Relaxed structures from a DFT study of interstitial H in amorphous InGaZnO4 of low density (4.75 g/cm³)

They can include metastable forms and reference structures, such as a clean host or a free molecule. Learned potentials proposed many of the starting structures, and made any amorphous part.

A periodic cell (Ga24HIn24O96Zn24, charge +1), relaxed in r2SCAN:
169
Lattice="13.9141 0 0 0 13.9141 0 0 0 13.9141" pbc="T T T"
O 12.021 2.243 0.047
O 6.285 9.063 0.12
O 11.049 8.827 0.244
Zn 4.77 1.404 0.341
O 3.738 5.957 0.337
Zn 2.276 9.896 0.33
O 6.779 1.591 0.474
In 7.354 7.272 0.499
O 6.621 12.329 0.539
O 4.038 13.574 0.621
In 11.085 10.955 0.675
H 4.373 6.556 0.766
In 13.235 8.49 0.762
O 0.322 5.587 0.95
O 1.407 8.274 0.888
O 8.978 10.86 1.015
O 13.098 10.543 1.155
Zn 9.341 4.868 1.29
O 11.276 4.409 1.421
O 4.829 3.229 1.499
Zn 1.985 6.575 1.559
Ga 5.198 12.597 1.648
O 8.958 6.687 1.72
Zn 5.412 9.072 1.812
O 11.134 0.502 2.031
Zn 10.39 7.94 1.976
Zn 6.641 2.667 2.083
O 2.145 10.918 2.124
Zn 12.737 5.54 2.157
O 6.152 7.229 2.288
In 11.592 2.503 2.352
O 12.267 7.483 2.36
O 7.983 4.157 2.484
O 3.829 8.463 2.749
O 5.027 10.912 2.684
Ga 9.133 10.892 2.841
In 0.219 11.226 2.808
O 10.829 11.688 2.754
Zn 4.071 4.093 3.023
O 2.825 5.677 3.066
Zn 7.475 6.021 3.151
O 9.612 9.182 3.246
Ga 3.296 10.141 3.309
Ga 11.604 13.21 3.342
O 5.626 13.393 3.293
O 13.346 2.482 3.419
O 13.483 13.084 3.37
O 6.992 2.043 3.883
O 10.113 2.644 3.91
O 12.506 5.263 4.042
In 4.659 6.984 3.979
O 7.913 11.498 4.045
Ga 6.104 11.765 4.043
Ga 8.391 3.266 4.074
O 5.593 5.111 4.157
Zn 12.609 7.194 4.371
O 3.902 2.825 4.521
O 0.714 7.295 4.56
O 13.868 10.19 4.572
In 5.306 1.202 4.735
Ga 1.811 5.819 4.661
O 8.385 6.742 4.659
In 13.642 0.847 4.777
Ga 13.236 3.802 4.796
O 11.648 0.115 4.986
O 2.816 9.764 5.017
In 9.484 8.374 5.115
O 1.067 4.262 5.205
Ga 1.161 8.948 5.205
O 8.202 4.156 5.643
O 11.433 7.994 5.638
O 5.461 11.032 5.594
In 10.701 1.808 5.745
O 3.357 6.136 5.652
O 1.438 1.101 5.769
Zn 2.212 2.802 5.787
O 4.305 13.698 5.804
In 4.695 4.306 5.938
O 5.706 7.49 5.856
O 12.572 2.6 6.021
Zn 8.362 11.452 6.002
Zn 13.861 11.403 6.183
In 7.349 6.082 6.268
O 8.165 9.49 6.316
O 1.606 12.155 6.497
O 5.719 2.091 6.76
In 5.974 9.348 6.764
O 9.802 12.351 6.825
Ga 5.328 12.544 6.781
O 7.107 12.84 6.804
Zn 2.554 13.795 6.752
O 9.065 1.502 6.89
O 1.127 9.047 7.046
Zn 11.996 8.941 7.148
In 7.541 2.95 7.158
Zn 3.953 7.163 7.155
O 12.467 10.819 7.209
O 3.315 3.456 7.27
In 2.73 10.588 7.265
O 6.101 4.84 7.444
O 4.059 9.029 7.666
O 8.574 6.803 7.854
In 8.642 13.676 7.979
Ga 4.354 2.201 8.098
O 4.2 11.896 8.058
Zn 8.552 8.768 8.231
In 10.946 11.538 8.345
O 3.443 0.679 8.468
O 10.332 9.387 8.466
O 8.601 3.741 8.727
O 6.795 9.462 8.704
Ga 0.67 9.051 8.837
O 12.868 8.454 8.906
O 4.083 6.571 8.962
Ga 8.647 5.543 9.169
O 1.551 10.662 9.21
O 7.748 0.81 9.589
O 5.181 2.96 9.61
In 5.304 5.108 9.605
O 9.817 12.834 9.56
O 6.19 12.255 9.722
Zn 3.665 8.214 9.802
In 4.219 13.191 9.764
Ga 11.51 9.156 9.932
Ga 5.936 10.453 9.959
Zn 8.118 2.588 10.103
O 1.635 8.058 10.06
O 7.151 5.753 10.266
O 11.638 10.917 10.358
O 4.15 10.013 10.456
O 9.794 5.317 10.609
Ga 2.413 10.736 10.826
Ga 7.105 13.453 10.774
O 5.471 0.381 11.235
O 11.012 7.961 11.195
Ga 5.456 2.226 11.297
Zn 11.339 6.109 11.299
O 2.998 12.446 11.284
In 10.105 11.963 11.409
O 7.174 3.028 11.702
O 4.545 5.057 11.657
O 6.414 10.13 11.709
Ga 1.128 8.131 11.827
In 8.181 5.346 12.034
O 3.989 7.974 12.02
O 8.091 12.663 12.09
O 1.632 6.289 12.233
Ga 3.453 6.301 12.34
O 1.596 9.866 12.263
O 9.354 10.198 12.266
O 12.391 5.019 12.48
Ga 4.925 9.447 12.547
Ga 10.007 8.544 12.621
O 4.403 2.519 12.742
O 13.431 7.672 12.69
O 8.705 7.284 12.809
Zn 3.713 12.483 13.026
Ga 0.021 5.898 13.111
O 11.229 12.46 13.141
Zn 8.196 2.524 13.317
O 9.49 4.076 13.327
In 7.595 10.812 13.312
O 9.207 0.93 13.362
Ga 11.363 3.864 13.508
In 5.114 4.276 13.588
O 3.982 10.627 13.627
O 6.869 5.347 13.688
In 11.084 0.432 13.874
Zn 7.702 13.789 13.887

A periodic cell (Ga24HIn24O96Zn24, charge +1), relaxed in HSE06:
169
Lattice="13.9141 0 0 0 13.9141 0 0 0 13.9141" pbc="T T T"
O 12.034 2.234 0.002
O 6.292 9.055 0.126
O 11.043 8.851 0.235
Zn 4.763 1.416 0.338
O 3.722 5.953 0.326
Zn 2.261 9.875 0.335
O 6.776 1.594 0.476
In 7.347 7.26 0.49
O 6.625 12.321 0.547
O 4.049 13.572 0.623
In 11.088 10.967 0.673
H 4.34 6.563 0.752
In 13.226 8.496 0.769
O 0.307 5.556 0.936
O 1.384 8.262 0.914
O 8.984 10.873 1.006
O 13.088 10.538 1.177
Zn 9.348 4.864 1.281
O 11.278 4.373 1.41
O 4.826 3.249 1.489
Zn 1.955 6.541 1.552
O 8.961 6.687 1.698
Ga 5.21 12.607 1.656
Zn 5.449 9.075 1.838
O 11.175 0.509 2.006
Zn 10.381 7.96 1.965
Zn 6.636 2.682 2.078
Zn 12.718 5.536 2.149
O 2.143 10.904 2.13
O 6.178 7.229 2.292
O 12.257 7.477 2.345
In 11.598 2.496 2.353
O 7.995 4.156 2.486
O 5.034 10.922 2.693
O 10.822 11.712 2.738
O 3.869 8.467 2.779
Ga 9.135 10.907 2.831
In 0.23 11.23 2.808
Zn 4.058 4.093 3.027
O 2.807 5.678 3.075
Zn 7.51 6.035 3.146
O 9.605 9.197 3.243
Ga 3.306 10.139 3.31
Ga 11.622 13.219 3.323
O 5.63 13.396 3.3
O 13.341 2.491 3.423
O 13.497 13.086 3.358
O 6.985 2.044 3.879
O 10.112 2.621 3.905
O 12.506 5.263 4.04
In 4.675 6.981 3.988
O 7.921 11.51 4.041
Ga 6.113 11.774 4.046
Ga 8.395 3.253 4.066
O 5.573 5.112 4.161
Zn 12.604 7.189 4.378
O 3.909 2.825 4.529
O 0.712 7.304 4.591
O 13.88 10.206 4.568
In 5.308 1.215 4.746
Ga 1.813 5.832 4.674
O 8.393 6.745 4.673
In 13.653 0.856 4.754
Ga 13.236 3.812 4.804
O 11.669 0.131 4.962
O 2.807 9.787 5.01
In 9.474 8.385 5.102
O 1.063 4.275 5.212
Ga 1.166 8.963 5.209
O 8.198 4.151 5.627
O 11.414 8.01 5.628
O 5.5 11.046 5.607
In 10.713 1.803 5.738
O 3.364 6.145 5.652
O 1.434 1.1 5.756
Zn 2.204 2.807 5.793
O 4.33 13.707 5.812
In 4.691 4.314 5.938
O 5.723 7.499 5.854
O 12.563 2.612 6.018
Zn 8.361 11.463 6.012
Zn 13.861 11.391 6.197
In 7.351 6.079 6.267
O 8.171 9.489 6.313
O 1.603 12.15 6.536
Zn 2.559 13.792 6.745
O 5.734 2.095 6.77
In 5.978 9.352 6.763
O 9.812 12.343 6.848
Ga 5.344 12.551 6.794
O 7.121 12.84 6.849
O 9.089 1.504 6.892
O 1.131 9.062 7.049
In 7.554 2.946 7.136
Zn 3.962 7.174 7.157
Zn 11.971 8.939 7.157
O 12.464 10.815 7.226
O 3.325 3.454 7.262
In 2.73 10.595 7.29
O 6.097 4.847 7.425
O 4.066 9.045 7.642
O 8.556 6.791 7.861
In 8.678 13.68 7.984
Ga 4.362 2.208 8.099
O 4.193 11.919 8.056
Zn 8.547 8.76 8.229
In 10.96 11.537 8.361
O 3.454 0.688 8.475
O 10.325 9.39 8.482
O 8.582 3.73 8.716
O 6.79 9.476 8.7
Ga 0.663 9.044 8.833
O 12.863 8.449 8.911
O 4.095 6.574 8.963
Ga 8.628 5.525 9.164
O 1.549 10.643 9.224
O 7.771 0.782 9.591
O 5.168 2.978 9.611
In 5.297 5.11 9.61
O 9.864 12.848 9.568
Zn 3.647 8.196 9.825
O 6.155 12.243 9.753
In 4.203 13.196 9.769
Ga 11.505 9.15 9.936
Ga 5.924 10.441 9.969
Zn 8.138 2.56 10.094
O 1.613 8.044 10.061
O 7.144 5.732 10.27
O 11.632 10.905 10.37
O 4.14 9.998 10.452
O 9.779 5.312 10.598
Ga 2.412 10.728 10.834
Ga 7.09 13.446 10.771
O 5.468 0.397 11.207
O 11.015 7.957 11.203
Ga 5.458 2.235 11.288
Zn 11.336 6.097 11.265
O 2.996 12.438 11.285
In 10.107 11.96 11.408
O 7.184 3.009 11.685
O 4.525 5.058 11.656
O 6.4 10.125 11.721
Ga 1.102 8.126 11.821
In 8.185 5.356 12.031
O 3.999 7.961 12.027
O 8.088 12.666 12.084
O 1.615 6.289 12.229
Ga 3.433 6.298 12.335
O 1.586 9.851 12.26
O 9.34 10.199 12.253
O 12.383 5.014 12.466
Ga 10.001 8.55 12.616
Ga 4.928 9.431 12.567
O 4.414 2.531 12.736
O 13.427 7.667 12.711
O 8.702 7.286 12.809
Zn 3.69 12.464 13.042
Ga 0.008 5.888 13.105
O 11.225 12.463 13.139
Zn 8.197 2.51 13.299
O 9.492 4.076 13.317
In 7.596 10.819 13.304
O 9.219 0.925 13.396
Ga 11.364 3.85 13.49
In 5.102 4.286 13.579
O 3.965 10.606 13.622
O 6.855 5.352 13.661
In 11.1 0.436 13.855
Zn 7.706 13.79 13.903

A periodic cell (Ga24HIn24O96Zn24, charge +1), relaxed in r2SCAN:
169
Lattice="13.9141 0 0 0 13.9141 0 0 0 13.9141" pbc="T T T"
O 12.03 2.215 0.047
O 6.266 9.001 0.134
Zn 4.802 1.401 0.328
O 3.64 5.843 0.289
O 11.04 8.748 0.274
Zn 2.28 9.85 0.321
O 6.823 1.54 0.472
In 7.337 7.235 0.581
O 6.683 12.294 0.585
O 4.086 13.559 0.607
In 11.059 10.881 0.664
In 13.257 8.426 0.78
O 0.327 5.6 0.923
O 1.425 8.239 0.883
O 8.955 10.674 1.054
O 13.071 10.484 1.156
Zn 9.364 4.863 1.254
O 11.299 4.389 1.414
Zn 2.151 6.496 1.396
O 4.879 3.157 1.562
Ga 5.238 12.604 1.654
O 8.952 6.633 1.796
Zn 5.389 9.069 1.811
O 11.098 0.506 2.037
Zn 10.382 7.899 2.026
Zn 6.681 2.559 2.103
Zn 12.773 5.516 2.144
O 2.135 10.915 2.104
In 11.622 2.493 2.343
O 12.269 7.456 2.397
O 8.042 4.057 2.462
O 6.324 7.378 2.523
O 5.021 10.931 2.692
O 10.797 11.687 2.721
O 3.825 8.48 2.751
In 0.207 11.197 2.781
Ga 9.133 10.839 2.865
Zn 4.028 4.061 2.996
O 2.862 5.662 3.077
Zn 7.323 5.761 3.102
Ga 3.285 10.157 3.299
O 13.479 13.072 3.305
Ga 11.6 13.194 3.317
O 5.658 13.411 3.301
O 13.377 2.45 3.407
O 9.681 9.159 3.359
O 7.046 2.028 3.939
O 10.176 2.636 3.948
In 4.634 6.987 3.947
O 12.528 5.219 4.032
Ga 6.103 11.77 4.046
Ga 8.458 3.23 4.087
O 7.91 11.469 4.053
O 5.645 5.138 4.155
H 7.658 7.657 4.175
Zn 12.66 7.146 4.365
O 3.928 2.839 4.534
Ga 1.828 5.813 4.645
O 8.256 7.002 4.586
O 0.736 7.289 4.602
O 13.85 10.189 4.564
In 13.682 0.801 4.739
In 5.326 1.21 4.754
Ga 13.268 3.764 4.791
O 11.686 0.067 4.979
O 2.798 9.799 5.011
O 1.092 4.254 5.201
Ga 1.159 8.964 5.203
In 9.66 8.498 5.282
O 8.222 4.29 5.569
O 3.382 6.137 5.646
O 5.477 11.058 5.61
O 1.47 1.091 5.736
O 11.528 7.889 5.729
In 10.761 1.753 5.762
Zn 2.223 2.795 5.807
O 5.73 7.536 5.826
O 4.308 13.711 5.809
In 4.688 4.317 5.934
O 12.626 2.555 6.02
Zn 8.349 11.495 6.005
Zn 13.847 11.399 6.184
In 7.295 6.136 6.282
O 8.191 9.514 6.338
O 1.578 12.182 6.511
O 5.757 2.107 6.762
In 5.954 9.379 6.781
O 9.803 12.386 6.818
Ga 5.328 12.567 6.799
O 7.106 12.867 6.822
Zn 2.563 13.806 6.77
O 9.071 1.541 6.855
O 1.068 9.098 7.044
In 7.568 3.025 7.094
Zn 3.914 7.202 7.141
Zn 12.11 8.913 7.196
O 12.416 10.816 7.165
O 3.33 3.453 7.277
In 2.713 10.622 7.276
O 6.105 4.843 7.42
O 4.037 9.059 7.613
O 8.58 6.818 7.813
In 8.648 13.715 7.977
Ga 4.394 2.217 8.109
O 4.188 11.928 8.068
Zn 8.533 8.788 8.275
In 10.913 11.513 8.341
O 3.467 0.7 8.472
O 10.334 9.353 8.463
O 8.605 3.775 8.691
O 6.784 9.481 8.713
O 4.111 6.596 8.921
Ga 0.688 9.075 8.858
O 12.888 8.469 8.964
Ga 8.643 5.569 9.168
O 1.549 10.693 9.217
O 7.777 0.823 9.599
O 5.217 2.983 9.613
In 5.285 5.133 9.643
O 9.772 12.794 9.557
O 6.174 12.259 9.758
In 4.223 13.221 9.791
Zn 3.665 8.154 9.888
O 1.643 8.065 10.048
Ga 11.491 9.143 9.96
Ga 5.919 10.455 9.991
Zn 8.112 2.618 10.067
O 7.149 5.8 10.25
O 4.143 9.996 10.431
O 11.609 10.911 10.356
O 9.761 5.321 10.621
Ga 2.429 10.729 10.829
Ga 7.109 13.473 10.778
O 5.495 0.439 11.231
O 10.968 7.94 11.202
Ga 5.474 2.295 11.327
Zn 11.316 6.087 11.314
O 3.02 12.437 11.301
In 10.079 11.946 11.418
O 4.579 5.077 11.649
O 7.218 3.072 11.689
O 6.398 10.079 11.73
Ga 1.125 8.116 11.818
In 8.123 5.331 12.049
O 3.948 7.937 11.989
O 1.591 6.268 12.14
O 8.065 12.624 12.089
O 1.595 9.857 12.252
O 9.365 10.174 12.305
Ga 3.42 6.25 12.42
O 12.388 4.996 12.464
Ga 4.919 9.364 12.573
O 13.42 7.668 12.683
Ga 9.985 8.497 12.656
O 4.442 2.564 12.782
O 8.674 7.253 12.864
Zn 3.727 12.431 13.047
Ga 0.027 5.883 13.079
O 11.186 12.423 13.169
O 9.223 0.907 13.282
Zn 8.21 2.51 13.306
O 9.504 4.061 13.32
In 7.583 10.757 13.332
Ga 11.377 3.839 13.498
O 3.993 10.578 13.636
In 5.022 4.357 13.696
O 6.88 5.307 13.772
In 11.076 0.41 13.877
Zn 7.727 13.758 13.852

A periodic cell (Ga24HIn24O96Zn24, charge +1), relaxed in HSE06:
169
Lattice="13.9141 0 0 0 13.9141 0 0 0 13.9141" pbc="T T T"
O 12.043 2.207 0.01
O 6.283 8.998 0.145
Zn 4.788 1.409 0.325
O 3.611 5.814 0.283
O 11.029 8.787 0.263
Zn 2.263 9.832 0.326
O 6.813 1.535 0.47
In 7.337 7.223 0.571
O 6.665 12.286 0.571
O 4.082 13.556 0.609
In 11.077 10.905 0.667
In 13.25 8.437 0.791
O 0.314 5.565 0.917
O 1.404 8.227 0.91
O 8.973 10.754 1.028
O 13.072 10.485 1.179
Zn 9.373 4.854 1.257
O 11.302 4.354 1.409
Zn 2.124 6.464 1.399
O 4.874 3.171 1.555
Ga 5.239 12.612 1.656
O 8.954 6.629 1.773
Zn 5.43 9.073 1.841
O 11.15 0.506 2.014
Zn 10.372 7.914 1.999
Zn 6.673 2.558 2.097
Zn 12.756 5.513 2.141
O 2.136 10.907 2.108
In 11.634 2.482 2.342
O 12.257 7.452 2.38
O 8.047 4.046 2.461
O 6.338 7.364 2.516
O 5.031 10.941 2.699
O 10.81 11.706 2.72
O 3.863 8.487 2.78
Ga 9.138 10.878 2.842
In 0.223 11.205 2.787
Zn 4.018 4.059 3.001
O 2.853 5.666 3.094
Zn 7.317 5.744 3.098
O 9.656 9.185 3.319
Ga 3.297 10.159 3.297
O 13.502 13.075 3.312
Ga 11.627 13.204 3.309
O 5.658 13.417 3.297
O 13.372 2.463 3.418
O 7.04 2.022 3.936
O 10.175 2.611 3.939
O 12.527 5.225 4.035
In 4.642 6.984 3.958
O 7.924 11.497 4.044
Ga 6.116 11.787 4.043
Ga 8.461 3.211 4.078
O 5.633 5.142 4.154
H 7.637 7.63 4.167
Zn 12.655 7.148 4.369
O 3.939 2.844 4.546
O 8.252 7 4.583
O 0.735 7.299 4.627
O 13.861 10.201 4.561
In 13.695 0.816 4.728
Ga 1.831 5.827 4.662
In 5.327 1.223 4.768
Ga 13.267 3.78 4.802
O 11.709 0.091 4.962
O 2.787 9.827 4.997
O 1.087 4.27 5.212
In 9.638 8.515 5.228
Ga 1.166 8.978 5.207
O 8.219 4.277 5.553
O 5.526 11.074 5.616
O 1.468 1.094 5.733
O 3.391 6.145 5.652
O 11.493 7.922 5.703
In 10.771 1.758 5.758
Zn 2.214 2.805 5.822
O 5.754 7.539 5.819
O 4.335 13.715 5.814
In 4.686 4.327 5.936
O 12.614 2.577 6.024
Zn 8.351 11.511 6.011
Zn 13.85 11.387 6.196
In 7.303 6.13 6.279
O 8.206 9.515 6.325
O 1.576 12.176 6.548
O 5.771 2.107 6.773
In 5.965 9.381 6.769
O 9.817 12.377 6.843
Ga 5.347 12.571 6.809
Zn 2.571 13.8 6.764
O 9.095 1.544 6.86
O 7.123 12.868 6.87
O 1.087 9.102 7.048
In 7.578 3.021 7.077
Zn 3.922 7.216 7.151
Zn 12.06 8.914 7.205
O 12.423 10.811 7.191
O 3.343 3.454 7.274
In 2.714 10.628 7.302
O 6.108 4.844 7.396
O 4.052 9.08 7.563
O 8.561 6.803 7.821
In 8.687 13.718 7.985
Ga 4.402 2.223 8.112
O 4.182 11.951 8.061
Zn 8.533 8.78 8.26
In 10.937 11.521 8.36
O 3.48 0.709 8.48
O 10.329 9.364 8.481
O 8.586 3.763 8.684
O 6.784 9.496 8.699
Ga 0.677 9.063 8.849
O 4.123 6.602 8.928
O 12.877 8.46 8.96
Ga 8.62 5.55 9.166
O 1.543 10.67 9.227
O 7.795 0.794 9.6
O 5.205 3.001 9.617
O 9.836 12.823 9.568
In 5.272 5.135 9.66
O 6.138 12.24 9.791
In 4.208 13.222 9.793
Zn 3.638 8.12 9.936
Ga 11.49 9.139 9.963
Ga 5.902 10.433 9.992
Zn 8.131 2.59 10.062
O 1.613 8.05 10.053
O 7.138 5.774 10.259
O 4.127 9.971 10.413
O 11.609 10.899 10.37
O 9.744 5.315 10.612
Ga 2.426 10.716 10.833
Ga 7.092 13.462 10.772
O 5.49 0.449 11.203
O 10.976 7.937 11.21
Ga 5.478 2.297 11.319
Zn 11.311 6.076 11.284
O 3.018 12.422 11.298
In 10.086 11.944 11.417
O 4.547 5.078 11.647
O 7.226 3.053 11.677
O 6.378 10.072 11.738
Ga 1.091 8.112 11.817
In 8.127 5.335 12.049
O 3.953 7.925 12.014
O 1.569 6.27 12.142
O 8.069 12.632 12.079
O 1.584 9.841 12.249
O 9.34 10.172 12.274
Ga 3.394 6.243 12.427
O 12.378 4.992 12.456
Ga 9.978 8.509 12.647
Ga 4.926 9.347 12.602
O 13.411 7.662 12.713
O 4.45 2.571 12.773
O 8.677 7.253 12.863
Ga 0.012 5.873 13.083
Zn 3.704 12.413 13.059
O 11.198 12.427 13.159
O 9.235 0.899 13.33
Zn 8.21 2.492 13.293
O 9.505 4.058 13.318
In 7.585 10.77 13.313
Ga 11.375 3.826 13.487
O 3.976 10.558 13.632
In 5.008 4.359 13.687
O 6.858 5.318 13.743
In 11.098 0.411 13.86
Zn 7.729 13.753 13.867

A periodic cell (Ga24HIn24O96Zn24, charge +1), relaxed in r2SCAN:
169
Lattice="13.9141 0 0 0 13.9141 0 0 0 13.9141" pbc="T T T"
O 12.01 2.219 0.108
O 6.269 9.02 0.116
O 3.664 5.874 0.281
O 11.062 8.75 0.257
Zn 2.312 9.881 0.316
Zn 4.821 1.425 0.354
O 6.841 1.564 0.503
In 7.297 7.215 0.551
O 6.714 12.299 0.627
O 4.11 13.575 0.611
In 11.079 10.87 0.68
In 13.317 8.44 0.78
O 0.341 5.65 0.942
O 1.474 8.263 0.883
O 8.976 10.709 1.066
O 13.079 10.488 1.186
Zn 9.343 4.855 1.297
Zn 2.199 6.526 1.415
O 11.297 4.405 1.457
O 4.874 3.177 1.563
Ga 5.244 12.61 1.666
O 8.968 6.68 1.764
Zn 5.402 9.083 1.805
Zn 10.48 7.785 1.916
O 11.086 0.446 2.063
Zn 6.687 2.65 2.108
O 2.156 10.922 2.113
Zn 12.803 5.506 2.167
In 11.592 2.466 2.367
O 12.309 7.485 2.402
O 8.023 4.146 2.527
O 6.365 7.43 2.487
O 5.029 10.934 2.701
O 3.85 8.473 2.764
In 0.237 11.205 2.803
O 10.811 11.588 2.834
Ga 9.083 10.94 2.856
Zn 4.083 4.097 3.024
O 2.889 5.678 3.08
Zn 7.498 5.969 3.237
H 8.57 8.575 3.154
O 9.399 9.065 3.323
Ga 3.302 10.146 3.306
O 13.469 13.058 3.344
O 5.648 13.412 3.314
O 13.36 2.457 3.411
Ga 11.593 13.157 3.365
O 7.042 2.022 3.914
O 10.148 2.618 3.942
In 4.707 7.006 3.969
Ga 8.432 3.244 4.11
O 12.534 5.244 4.05
O 7.893 11.487 4.083
Ga 6.075 11.782 4.076
O 5.674 5.15 4.175
Zn 12.682 7.162 4.387
O 3.95 2.853 4.547
Ga 1.857 5.822 4.642
O 0.753 7.296 4.605
O 13.873 10.195 4.58
O 8.454 6.776 4.709
In 13.667 0.819 4.761
In 5.337 1.221 4.764
Ga 13.275 3.778 4.793
O 11.674 0.08 5
O 2.82 9.798 5.019
O 1.103 4.262 5.184
Ga 1.182 8.965 5.215
In 9.572 8.294 5.403
O 5.478 11.053 5.637
O 1.473 1.105 5.733
O 8.235 4.172 5.655
O 3.394 6.148 5.654
O 11.549 8.037 5.659
In 10.742 1.777 5.774
Zn 2.244 2.808 5.792
O 4.33 13.706 5.818
In 4.71 4.342 5.949
O 5.739 7.508 5.874
O 12.616 2.572 6.019
Zn 8.362 11.468 6.045
Zn 13.882 11.417 6.189
In 7.35 6.087 6.284
O 8.194 9.509 6.364
O 1.619 12.188 6.502
O 5.757 2.078 6.793
In 5.977 9.359 6.789
O 9.818 12.361 6.85
Ga 5.344 12.569 6.823
O 7.125 12.851 6.847
Zn 2.578 13.823 6.764
O 9.097 1.512 6.915
Zn 3.954 7.198 7.149
O 1.088 9.111 7.052
In 7.564 2.967 7.173
Zn 12.123 8.974 7.184
O 12.482 10.863 7.228
O 3.339 3.466 7.275
In 2.739 10.627 7.283
O 6.124 4.839 7.452
O 4.055 9.062 7.644
O 8.62 6.833 7.848
In 8.666 13.691 8.01
Ga 4.386 2.227 8.119
O 4.206 11.931 8.093
Zn 8.54 8.797 8.321
In 10.948 11.528 8.375
O 3.456 0.71 8.479
O 10.349 9.368 8.468
O 8.631 3.768 8.728
O 6.793 9.493 8.73
O 4.117 6.6 8.937
O 12.895 8.476 8.949
Ga 0.693 9.094 8.86
Ga 8.669 5.568 9.185
O 1.558 10.71 9.22
O 7.796 0.823 9.624
O 5.217 2.986 9.623
In 5.309 5.141 9.638
O 9.814 12.812 9.591
O 6.187 12.283 9.764
In 4.229 13.242 9.797
Zn 3.673 8.182 9.866
O 1.652 8.086 10.049
Ga 11.506 9.134 9.96
Ga 5.921 10.481 9.986
Zn 8.168 2.608 10.109
O 7.171 5.805 10.261
O 11.617 10.895 10.391
O 4.15 10.019 10.453
O 9.783 5.302 10.644
Ga 2.43 10.754 10.833
Ga 7.114 13.484 10.803
O 10.975 7.932 11.203
O 5.499 0.445 11.251
Ga 5.486 2.304 11.334
Zn 11.33 6.079 11.336
O 3.017 12.463 11.304
In 10.088 11.943 11.442
O 4.597 5.089 11.648
O 7.234 3.071 11.705
O 6.411 10.098 11.72
Ga 1.154 8.13 11.821
O 3.935 7.962 11.987
In 8.137 5.317 12.054
O 1.604 6.274 12.139
O 8.071 12.63 12.112
O 1.602 9.878 12.259
O 9.366 10.178 12.334
Ga 3.437 6.266 12.409
O 12.401 5.002 12.503
Ga 4.917 9.393 12.548
Ga 9.98 8.495 12.645
O 13.445 7.684 12.69
O 4.452 2.568 12.789
O 8.672 7.252 12.863
Zn 3.739 12.47 13.041
Ga 0.048 5.897 13.09
O 11.197 12.416 13.197
O 9.231 0.913 13.289
Zn 8.217 2.52 13.332
In 7.575 10.769 13.334
O 9.512 4.068 13.357
Ga 11.382 3.856 13.547
O 4.015 10.616 13.627
In 5.018 4.366 13.696
O 6.892 5.284 13.768
In 11.073 0.404 13.9
Zn 7.73 13.777 13.879
